Relaxed structures: Li2TeCl6

Sheets with different numbers of (0001) layers were taken from layered Li2TeCl6, stacked as in the bulk. Indices refer to the conventional cell of the ordered crystal (P-31m). Each sheet stands free in vacuum, and its atoms and in-plane lattice relaxed.

Li2TeCl6 (P-31m), relaxed in rVV10 (our DFT code):
{"group": "P-31m", "cell": {"a": 6.432, "c": 5.824}, "sites": [["Cl", "6k", 0, 0.3367, 0.2462], ["Li", "2c", "1/3", "2/3", 0], ["Te", "1a", 0, 0, 0]]}

Li2TeCl6 (P-31m), relaxed in r2SCAN+D3(BJ)-ATM (our DFT code):
{"group": "P-31m", "cell": {"a": 6.393, "c": 5.924}, "sites": [["Cl", "6k", 0, 0.3329, 0.2392], ["Li", "2c", "1/3", "2/3", 0], ["Te", "1a", 0, 0, 0]]}

A sheet of Li2TeCl6 (P-31m), 1 layer, relaxed in HSE06+D3 (VASP):
9
Lattice="6.4231 0 0 -3.2116 5.5626 0 0 0 15.8675" pbc="T T F"
Cl 2.11 0 6.522
Cl -1.055 1.827 6.522
Cl 2.157 3.735 6.522
Te 0 0 7.934
Li 3.212 1.854 7.934
Li 0 3.708 7.934
Cl 4.313 0 9.346
Cl 1.055 1.827 9.346
Cl -2.157 3.735 9.346

A sheet of Li2TeCl6 (P-31m), 1 layer, relaxed in rVV10 (our DFT code):
9
Lattice="6.4351 0 0 -3.2176 5.573 0 0 0 15.8675" pbc="T T F"
Cl 2.159 0 6.494
Cl -1.079 1.87 6.494
Cl 2.138 3.703 6.494
Te 0 0 7.934
Li 3.218 1.858 7.934
Li 0 3.715 7.934
Cl 4.276 0 9.373
Cl 1.079 1.87 9.373
Cl -2.138 3.703 9.373

A sheet of Li2TeCl6 (P-31m), 1 layer, relaxed in r2SCAN+D3(BJ) (our DFT code):
9
Lattice="6.3942 0 0 -3.1971 5.5375 0 0 0 15.8675" pbc="T T F"
Cl 2.124 0 6.511
Cl -1.062 1.84 6.511
Cl 2.135 3.698 6.511
Te 0 0 7.934
Li 3.197 1.846 7.934
Li 0 3.692 7.934
Cl 4.27 0 9.356
Cl 1.062 1.84 9.356
Cl -2.135 3.698 9.356

A sheet of Li2TeCl6 (P-31m), 1 layer, relaxed in r2SCAN+D3(BJ)-ATM (our DFT code):
9
Lattice="6.3976 0 0 -3.1988 5.5405 0 0 0 15.8675" pbc="T T F"
Cl 2.125 0 6.513
Cl -1.063 1.841 6.513
Cl 2.136 3.7 6.513
Te 0 0 7.934
Li 3.199 1.847 7.934
Li 0 3.694 7.934
Cl 4.272 0 9.355
Cl 1.063 1.841 9.355
Cl -2.136 3.7 9.355

A sheet of Li2TeCl6 (P-31m), 2 layers, relaxed in HSE06+D3 (VASP):
18
Lattice="6.4276 0 0 -3.2138 5.5665 0 0 0 21.6919" pbc="T T F"
Cl 2.089 0 6.422
Cl -1.045 1.809 6.422
Cl 2.169 3.757 6.422
Te 0 0 7.825
Li 3.214 1.855 7.912
Li 0 3.711 7.912
Cl 4.292 0 9.236
Cl 1.068 1.849 9.236
Cl -2.146 3.717 9.236
Cl 2.135 0 12.456
Cl -1.068 1.849 12.456
Cl 2.146 3.717 12.456
Li 3.214 1.855 13.78
Li 0 3.711 13.78
Te 0 0 13.867
Cl 4.338 0 15.27
Cl 1.045 1.809 15.27
Cl -2.169 3.757 15.27

A sheet of Li2TeCl6 (P-31m), 2 layers, relaxed in rVV10 (our DFT code):
18
Lattice="6.4333 0 0 -3.2167 5.5714 0 0 0 21.6919" pbc="T T F"
Cl 2.152 0 6.481
Cl -1.076 1.864 6.481
Cl 2.141 3.708 6.481
Te 0 0 7.927
Li 3.217 1.857 7.922
Li 0 3.714 7.922
Cl 4.262 0 9.356
Cl 1.086 1.881 9.356
Cl -2.131 3.691 9.356
Cl 2.172 0 12.336
Cl -1.086 1.881 12.336
Cl 2.131 3.691 12.336
Te 0 0 13.765
Li 3.217 1.857 13.77
Li 0 3.714 13.77
Cl 4.281 0 15.211
Cl 1.076 1.864 15.211
Cl -2.141 3.708 15.211

A sheet of Li2TeCl6 (P-31m), 2 layers, relaxed in r2SCAN+D3(BJ) (our DFT code):
18
Lattice="6.3892 0 0 -3.1946 5.5332 0 0 0 21.6919" pbc="T T F"
Cl 2.116 0 6.474
Cl -1.058 1.832 6.474
Cl 2.137 3.701 6.474
Te 0 0 7.899
Li 3.195 1.844 7.91
Li 0 3.689 7.91
Cl 4.253 0 9.313
Cl 1.068 1.85 9.313
Cl -2.127 3.683 9.313
Cl 2.136 0 12.379
Cl -1.068 1.85 12.379
Cl 2.127 3.683 12.379
Te 0 0 13.793
Li 3.195 1.844 13.782
Li 0 3.689 13.782
Cl 4.274 0 15.218
Cl 1.058 1.832 15.218
Cl -2.137 3.701 15.218

A sheet of Li2TeCl6 (P-31m), 2 layers, relaxed in r2SCAN+D3(BJ)-ATM (our DFT code):
18
Lattice="6.3963 0 0 -3.1981 5.5393 0 0 0 21.6919" pbc="T T F"
Cl 2.117 0 6.454
Cl -1.059 1.834 6.454
Cl 2.139 3.706 6.454
Te 0 0 7.878
Li 3.198 1.846 7.886
Li 0 3.693 7.886
Cl 4.26 0 9.292
Cl 1.068 1.85 9.292
Cl -2.13 3.689 9.292
Cl 2.136 0 12.4
Cl -1.068 1.85 12.4
Cl 2.13 3.689 12.4
Te 0 0 13.814
Li 3.198 1.846 13.806
Li 0 3.693 13.806
Cl 4.279 0 15.238
Cl 1.059 1.834 15.238
Cl -2.139 3.706 15.238

A sheet of Li2TeCl6 (P-31m), 3 layers, relaxed in HSE06+D3 (VASP):
27
Lattice="6.4249 0 0 -3.2124 5.5641 0 0 0 27.5162" pbc="T T F"
Cl 2.087 0 6.337
Cl -1.044 1.807 6.337
Cl 2.169 3.757 6.337
Te 0 0 7.743
Li 3.212 1.855 7.827
Li 0 3.709 7.827
Cl 4.287 0 9.152
Cl 1.069 1.851 9.152
Cl -2.144 3.713 9.152
Cl 2.115 0 12.357
Cl -1.058 1.832 12.357
Cl 2.155 3.732 12.357
Te 0 0 13.758
Li 3.212 1.855 13.758
Li 0 3.709 13.758
Cl 4.31 0 15.159
Cl 1.058 1.832 15.159
Cl -2.155 3.732 15.159
Cl 2.138 0 18.364
Cl -1.069 1.851 18.364
Cl 2.144 3.713 18.364
Li 3.212 1.855 19.689
Li 0 3.709 19.689
Te 0 0 19.773
Cl 4.338 0 21.179
Cl 1.044 1.807 21.179
Cl -2.169 3.757 21.179

A sheet of Li2TeCl6 (P-31m), 3 layers, relaxed in rVV10 (our DFT code):
27
Lattice="6.4318 0 0 -3.2159 5.5701 0 0 0 27.5162" pbc="T T F"
Cl 2.152 0 6.462
Cl -1.076 1.863 6.462
Cl 2.14 3.707 6.462
Te 0 0 7.91
Li 3.216 1.857 7.899
Li 0 3.713 7.899
Cl 4.26 0 9.339
Cl 1.086 1.881 9.339
Cl -2.13 3.689 9.339
Cl 2.165 0 12.322
Cl -1.082 1.875 12.322
Cl 2.133 3.695 12.322
Te 0 0 13.758
Li 3.216 1.857 13.758
Li 0 3.713 13.758
Cl 4.267 0 15.194
Cl 1.082 1.875 15.194
Cl -2.133 3.695 15.194
Cl 2.172 0 18.178
Cl -1.086 1.881 18.178
Cl 2.13 3.689 18.178
Te 0 0 19.606
Li 3.216 1.857 19.617
Li 0 3.713 19.617
Cl 4.28 0 21.055
Cl 1.076 1.863 21.055
Cl -2.14 3.707 21.055

A sheet of Li2TeCl6 (P-31m), 3 layers, relaxed in r2SCAN+D3(BJ) (our DFT code):
27
Lattice="6.3848 0 0 -3.1924 5.5294 0 0 0 27.5162" pbc="T T F"
Cl 2.116 0 6.398
Cl -1.058 1.832 6.398
Cl 2.135 3.697 6.398
Te 0 0 7.827
Li 3.192 1.843 7.829
Li 0 3.686 7.829
Cl 4.25 0 9.242
Cl 1.067 1.849 9.242
Cl -2.125 3.681 9.242
Cl 2.127 0 12.339
Cl -1.064 1.842 12.339
Cl 2.129 3.687 12.339
Te 0 0 13.758
Li 3.192 1.843 13.758
Li 0 3.686 13.758
Cl 4.258 0 15.178
Cl 1.064 1.842 15.178
Cl -2.129 3.687 15.178
Cl 2.135 0 18.274
Cl -1.067 1.849 18.274
Cl 2.125 3.681 18.274
Te 0 0 19.689
Li 3.192 1.843 19.687
Li 0 3.686 19.687
Cl 4.269 0 21.118
Cl 1.058 1.832 21.118
Cl -2.135 3.697 21.118

A sheet of Li2TeCl6 (P-31m), 3 layers, relaxed in r2SCAN+D3(BJ)-ATM (our DFT code):
27
Lattice="6.3942 0 0 -3.1971 5.5375 0 0 0 27.5162" pbc="T T F"
Cl 2.117 0 6.391
Cl -1.058 1.833 6.391
Cl 2.139 3.704 6.391
Te 0 0 7.816
Li 3.197 1.846 7.824
Li 0 3.692 7.824
Cl 4.258 0 9.231
Cl 1.068 1.85 9.231
Cl -2.129 3.688 9.231
Cl 2.128 0 12.34
Cl -1.064 1.843 12.34
Cl 2.133 3.694 12.34
Te 0 0 13.758
Li 3.197 1.846 13.758
Li 0 3.692 13.758
Cl 4.266 0 15.176
Cl 1.064 1.843 15.176
Cl -2.133 3.694 15.176
Cl 2.136 0 18.285
Cl -1.068 1.85 18.285
Cl 2.129 3.688 18.285
Te 0 0 19.7
Li 3.197 1.846 19.693
Li 0 3.692 19.693
Cl 4.277 0 21.125
Cl 1.058 1.833 21.125
Cl -2.139 3.704 21.125
